Relaxed structures: R-3m Bi4Se3(0001) on Fm-3m Cu(111)

1 cell of Bi4Se3(0001) on 3 of Cu(111), with [11-20] along [1-21]; the film is strained by +2.3% and +2.3% in the plane and −3.7% along its normal. The learned potential PET-MAD placed the film on the substrate, for up to three pairs of terminations. DFT then relaxed up to 6 Å on each side of the interface, with the rest of the substrate held and the rest of the film rigid, and the same atoms of each slab alone.

The interface (Bi4Cu18Se3), relaxed in r2SCAN+rVV10:
25
Lattice="0 4.3716 0 -3.7859 -2.1858 0 0 0 38.4" pbc="T T F"
Cu -3.785 0.724 7.643
Cu -1.261 0.724 7.643
Cu -2.523 2.909 7.643
Cu -2.524 1.452 9.67
Cu 0 1.452 9.67
Cu -1.262 3.638 9.67
Cu -2.519 0.002 11.703
Cu -3.781 2.188 11.703
Cu -1.257 2.188 11.703
Cu -3.778 0.734 13.751
Cu -1.256 0.726 13.752
Cu -2.512 2.913 13.751
Cu -3.781 -0.721 15.776
Cu -1.256 -0.723 15.81
Cu -2.518 1.465 15.806
Cu -2.51 0.015 17.829
Cu -3.773 2.186 17.84
Cu -1.26 2.191 17.832
Bi -3.742 -0.682 20.265
Bi -1.222 -0.69 21.992
Se -2.508 1.457 24.338
Bi -3.772 -0.73 25.826
Se -1.246 3.645 27.597
Bi -2.503 1.464 29.445
Se -3.768 -0.722 30.848

The strained slab of R-3m Bi4Se3(0001) alone (Bi4Se3), relaxed in r2SCAN+rVV10:
7
Lattice="0 4.3716 0 -3.7859 -2.1858 0 0 0 24" pbc="T T F"
Bi -3.761 -0.668 6.694
Bi -1.239 -0.672 8.367
Se -2.515 1.49 10.828
Bi -3.778 -0.697 12.294
Se -1.252 -0.693 14.064
Bi -2.509 1.497 15.912
Se -3.773 -0.689 17.316

The interface (Bi4Cu18Se3), relaxed in r2SCAN+rVV10:
25
Lattice="0 4.3716 0 -3.7859 -2.1858 0 0 0 36" pbc="T T F"
Cu -3.785 0.724 6.571
Cu -1.261 0.724 6.571
Cu -2.523 2.909 6.571
Cu -2.524 1.452 8.599
Cu 0 1.452 8.599
Cu -1.262 3.638 8.599
Cu -2.519 0.002 10.631
Cu -3.781 2.188 10.631
Cu -1.257 2.188 10.631
Cu -3.779 0.729 12.673
Cu -1.257 0.731 12.692
Cu -2.516 2.916 12.67
Cu -3.769 -0.728 14.726
Cu -2.524 1.461 14.728
Cu -1.254 3.632 14.726
Cu -2.529 -0.011 16.759
Cu -3.762 2.173 16.759
Cu -1.251 2.201 16.756
Se -1.257 0.753 18.824
Bi -2.544 2.902 20.385
Se -0.014 2.917 22.054
Bi -1.287 0.708 23.91
Se -2.548 2.895 25.36
Bi -0.022 2.893 27.826
Bi -1.285 0.707 29.518

The strained slab of R-3m Bi4Se3(0001) alone (Bi4Se3), relaxed in r2SCAN+rVV10:
7
Lattice="0 4.3716 0 -3.7859 -2.1858 0 0 0 24" pbc="T T F"
Se -1.244 0.723 6.687
Bi -2.509 2.913 8.087
Se -3.772 0.725 9.932
Bi -1.256 0.724 11.705
Se -2.517 2.912 13.156
Bi -3.778 0.723 15.621
Bi -1.254 0.724 17.313
